Relaxed structures: Pbcn W2C(111) on Im-3m W(110)

1 cell of W2C(111) on 7 of W(110), with [10-1] along [3-3-1]; the film is strained by +3.0% and −2.2% in the plane and −0.4% along its normal. The learned potential PET-MAD placed the film on the substrate, for up to three pairs of terminations. DFT then relaxed up to 6 Å on each side of the interface, with the rest of the substrate held and the rest of the film rigid, and the same atoms of each slab alone.

The strained slab of Pbcn W2C(111) alone (16 C and 32 W atoms), relaxed in r2SCAN+rVV10:
48
Lattice="-6.3832 2.5792 0 0 -7.7376 0 0 0 25.6" pbc="T T F"
W -0.617 -1.721 7.275
W -5.46 -1.174 7.558
W -2.936 -2.687 8.047
C -3.75 -4.704 8.083
C -3.581 -0.707 8.084
W -1.832 -5.335 8.339
W -5.622 -4.057 8.665
W -4.364 1.126 8.845
C -6.376 1.748 9.021
C -6.347 -2.128 9.076
W -1.96 -0.129 9.303
W -0.718 -2.804 9.641
W -4.562 -1.612 10.131
W -3.362 -4.137 10.352
W -0.804 -5.497 10.868
W -5.988 2.213 11.085
C -1.59 0.268 11.341
C -1.578 -3.615 11.384
W -3.574 0.885 11.535
W -2.223 -1.679 11.959
C -4.227 -4.94 12.127
C -4.192 -1.063 12.131
W -6.165 -0.428 12.376
W -4.956 -3.033 12.604
W -2.434 -4.381 13.125
W -1.229 -6.937 13.379
W -5.097 2.003 13.897
W -3.865 -0.589 14.148
C -5.82 -3.802 14.342
C -5.821 0.064 14.396
W -1.403 -1.885 14.591
W -0.105 -4.477 14.933
C -2.073 -3.846 15.154
C -2.107 -0.015 15.157
W -4.043 -3.229 15.348
W -2.828 -5.838 15.575
W -0.306 -7.168 16.115
W -5.363 0.541 16.448
W -2.906 -0.807 16.964
W -1.781 -3.465 17.198
C -3.679 -2.694 17.537
W -5.667 -2.121 17.55
C -3.662 1.065 17.53
W -4.365 -4.691 17.674
W -1.806 -6.009 18.064
C -6.373 -0.312 18.187
C -6.241 -4.072 18.333
W -0.523 -0.936 18.264

The interface (16 C and 74 W atoms), relaxed in r2SCAN+rVV10:
90
Lattice="-6.3832 2.5792 0 0 -7.7376 0 0 0 38.4" pbc="T T F"
W -1.823 -6.445 7.222
W -5.47 -3.866 7.222
W -2.735 -3.866 7.222
W -6.382 -1.287 7.222
W -3.647 -1.287 7.222
W -0.911 -1.287 7.222
W -4.559 1.292 7.222
W -6.382 -5.157 9.373
W -3.646 -5.157 9.373
W -0.911 -5.157 9.373
W -4.558 -2.578 9.373
W -1.823 -2.578 9.373
W -5.47 0.001 9.373
W -2.734 0.001 9.373
W -1.824 -6.448 11.601
W -5.471 -3.869 11.601
W -2.736 -3.869 11.601
W 0 -3.869 11.601
W -3.648 -1.29 11.601
W -0.912 -1.29 11.601
W -4.559 1.29 11.601
W -6.381 -5.156 13.837
W -3.648 -5.16 13.839
W -0.915 -5.15 13.839
W -4.554 -2.582 13.841
W -1.825 -2.583 13.838
W -5.468 0.003 13.836
W -2.736 -0.004 13.83
W -1.828 -6.443 16.035
W -5.446 -3.86 16.072
W -2.765 -3.875 16.14
W -0.004 -3.871 16.053
W -3.654 -1.323 16.082
W -0.92 -1.295 16.058
W -4.539 1.298 16.06
W -6.292 -5.113 18.174
W -0.871 -5.147 18.212
W -5.475 -0.026 18.222
W -2.747 -0.01 18.189
W -1.807 -2.573 18.374
W -3.594 -5.143 18.463
W -4.632 -2.549 18.553
C -2.131 -4.636 20.039
C -2.224 -1.016 20.128
W -1.493 -6.66 20.264
W -0.198 -1.528 20.378
W -4.123 -0.298 20.646
C -4.797 -2.3 20.903
W -2.839 -2.891 20.961
C -4.758 1.62 21.147
W -0.329 -4.181 21.161
W -5.515 -4.231 21.545
W -3.033 -5.516 22.049
W -1.783 -0.524 22.353
W -5.561 0.804 22.95
W -4.405 -1.84 23.098
C -6.368 -5.042 23.328
C -6.357 -1.185 23.277
W -1.921 -3.147 23.548
W -0.616 -5.698 23.881
C -2.588 -5.098 24.079
C -2.629 -1.241 24.133
W -4.569 -4.456 24.325
W -3.341 0.693 24.605
W -0.842 -0.659 25.108
W -5.998 -0.646 25.353
W -3.471 -2.032 25.859
W -2.244 -4.61 26.112
C -4.215 -3.992 26.339
C -4.195 -0.114 26.346
W -6.179 -3.353 26.577
W -4.88 1.787 26.918
C -0.463 -4.013 27.088
C -0.462 -0.142 27.137
W -2.438 0.471 27.382
W -1.208 -2.109 27.568
W -5.065 -0.917 28.115
W -3.863 -3.45 28.333
W -1.311 -4.861 28.842
W -0.062 -7.527 29.2
C -2.062 -2.933 29.321
C -2.045 -6.834 29.452
W -4.061 1.542 29.647
W -2.813 -1.038 29.785
W -0.224 -2.304 30.126
C -4.763 -4.319 30.292
C -4.692 -0.377 30.347
W -5.483 -2.376 30.435
W -2.891 -3.867 30.911
W -1.459 -5.926 31.212

The strained slab of Pbcn W2C(111) alone (16 C and 32 W atoms), relaxed in r2SCAN+rVV10:
48
Lattice="-6.3832 2.5792 0 0 -7.7376 0 0 0 25.6" pbc="T T F"
C -2.171 -1.021 7.241
W -1.489 -6.697 7.335
C -2.058 -4.754 7.331
W -0.201 -1.664 7.513
W -4.053 -0.428 7.876
C -4.73 1.588 8.018
W -2.729 -2.953 8.053
C -4.748 -2.423 8.069
W -0.276 -4.241 8.422
W -5.558 -4.322 8.635
W -3.015 -5.681 9.154
W -1.784 -0.543 9.484
W -5.612 0.767 9.967
W -4.391 -1.869 10.233
C -6.335 -5.066 10.428
C -6.352 -1.235 10.447
W -1.935 -3.182 10.651
W -0.641 -5.759 11.048
C -2.601 -5.14 11.188
C -2.607 -1.271 11.25
W -4.564 -4.486 11.445
W -3.317 0.648 11.731
W -0.805 -0.693 12.212
W -5.992 -0.676 12.471
W -3.464 -2.062 12.977
W -2.237 -4.64 13.23
C -4.208 -4.022 13.457
C -4.188 -0.144 13.465
W -6.173 -3.383 13.696
W -4.874 1.758 14.036
C -0.456 -4.043 14.207
C -0.455 -0.171 14.255
W -2.432 0.441 14.501
W -1.201 -2.139 14.687
W -5.058 -0.947 15.233
W -3.857 -3.48 15.452
W -1.305 -4.891 15.96
W -0.055 -7.557 16.319
C -2.055 -2.963 16.44
C -2.038 -6.863 16.571
W -4.055 1.512 16.765
W -2.807 -1.068 16.904
W -0.217 -2.333 17.245
C -4.756 -4.349 17.41
C -4.685 -0.407 17.466
W -5.476 -2.406 17.554
W -2.885 -3.897 18.03
W -1.452 -5.955 18.331

The interface (16 C and 74 W atoms), relaxed in r2SCAN+rVV10:
90
Lattice="-6.3832 2.5792 0 0 -7.7376 0 0 0 38.4" pbc="T T F"
W -1.823 -6.445 7.149
W -5.47 -3.866 7.149
W -2.735 -3.866 7.149
W -6.382 -1.287 7.149
W -3.647 -1.287 7.149
W -0.911 -1.287 7.149
W -4.559 1.292 7.149
W -6.382 -5.157 9.3
W -3.646 -5.157 9.3
W -0.911 -5.157 9.3
W -4.558 -2.578 9.3
W -1.823 -2.578 9.3
W -5.47 0.001 9.3
W -2.734 0.001 9.3
W -1.824 -6.448 11.528
W -5.471 -3.869 11.528
W -2.736 -3.869 11.528
W 0 -3.869 11.528
W -3.648 -1.29 11.528
W -0.912 -1.29 11.528
W -4.559 1.29 11.528
W -3.64 -5.158 13.766
W -0.905 -5.153 13.761
W -4.554 -2.578 13.759
W -1.827 -2.578 13.769
W -5.465 0.003 13.764
W -2.737 -0.01 13.764
W -6.374 2.575 13.761
W -1.805 -6.461 15.943
W -5.436 -3.854 16
W -2.747 -3.846 15.996
W -6.347 -1.258 15.976
W -3.675 -1.295 16.047
W -0.913 -1.314 15.994
W -4.54 1.275 16.013
W -0.856 -5.02 18.033
W -6.346 2.504 18.081
W -3.53 -5.162 18.186
W -2.699 -0.017 18.174
W -1.889 -2.56 18.315
W -5.51 0 18.46
W -4.593 -2.676 18.586
W -1.103 -6.494 20.027
W -4.821 -5.329 20.397
W -3.583 -0.355 20.642
C -5.51 0.328 20.647
C -5.497 -3.444 20.704
W -1.073 -1.618 20.849
W -6.258 -1.586 21.238
C -1.803 -3.532 21.446
W -3.709 -2.864 21.691
C -1.82 0.25 21.663
W -2.601 -5.461 22.019
W -0.037 -6.862 22.594
W -5.211 0.898 22.773
W -2.646 -0.463 23.361
W -1.438 -3.083 23.524
C -3.409 -2.43 23.748
C -3.425 -6.287 23.765
W -5.38 -1.811 23.96
W -4.061 -4.369 24.332
C -6.04 0.111 24.545
C -6.029 -3.739 24.569
W -1.633 -5.698 24.774
W -0.403 -0.559 25.036
W -4.251 0.671 25.54
W -3.046 -1.884 25.794
W -0.534 -3.253 26.3
W -5.673 -3.274 26.571
C -1.265 -5.223 26.764
C -1.252 -1.337 26.774
W -3.225 -4.576 27.022
W -1.928 0.559 27.365
C -3.923 -2.692 27.582
C -3.886 1.213 27.586
W -5.862 1.825 27.779
W -4.623 -0.756 27.997
W -2.13 -2.132 28.552
W -0.903 -4.688 28.757
W -4.736 -3.556 29.412
W -3.535 -6.106 29.646
C -5.463 -1.564 29.709
C -5.457 -5.441 29.974
W -1.04 0.369 30.016
W -6.219 0.373 30.187
W -3.647 -0.941 30.561
C -1.847 -5.563 30.764
W -2.377 -3.532 30.798
C -1.707 -1.503 30.767
W -6.373 -2.346 31.285

The strained slab of Pbcn W2C(111) alone (16 C and 32 W atoms), relaxed in r2SCAN+rVV10:
48
Lattice="-6.3832 2.5792 0 0 -7.7376 0 0 0 25.6" pbc="T T F"
W -0.869 -6.64 7.181
W -4.819 -5.476 7.694
C -5.391 -3.438 7.652
C -5.529 0.233 7.657
W -3.577 -0.334 7.888
W -1.028 -1.648 8.242
C -1.787 -3.579 8.506
W -6.189 -1.624 8.48
C -1.757 0.289 8.728
W -3.712 -2.923 8.848
W -2.526 -5.497 9.071
W -6.325 -4.312 9.684
W -5.151 0.885 9.905
W -2.643 -0.485 10.434
W -1.395 -3.077 10.664
C -3.339 -6.29 10.885
C -3.376 -2.457 10.891
W -5.344 -1.816 11.105
W -4.014 -4.395 11.48
C -5.981 -3.765 11.7
C -6.004 0.097 11.691
W -1.581 -5.707 11.909
W -0.343 -0.573 12.178
W -4.2 0.652 12.672
W -2.995 -1.903 12.926
W -0.483 -3.272 13.432
W -5.622 -3.293 13.703
C -1.214 -5.242 13.896
C -1.201 -1.356 13.907
W -3.175 -4.595 14.154
W -1.877 0.54 14.497
C -3.872 -2.711 14.714
C -3.835 1.194 14.718
W -5.811 1.806 14.912
W -4.572 -0.775 15.129
W -2.079 -2.151 15.684
W -0.852 -4.707 15.889
W -4.685 -3.575 16.544
W -3.484 -6.125 16.777
C -5.412 -1.583 16.841
C -5.406 -5.46 17.106
W -0.989 0.35 17.148
W -6.168 0.354 17.319
W -3.596 -0.96 17.693
C -1.797 -5.582 17.896
W -2.327 -3.551 17.93
C -1.656 -1.522 17.899
W -6.323 -2.365 18.417
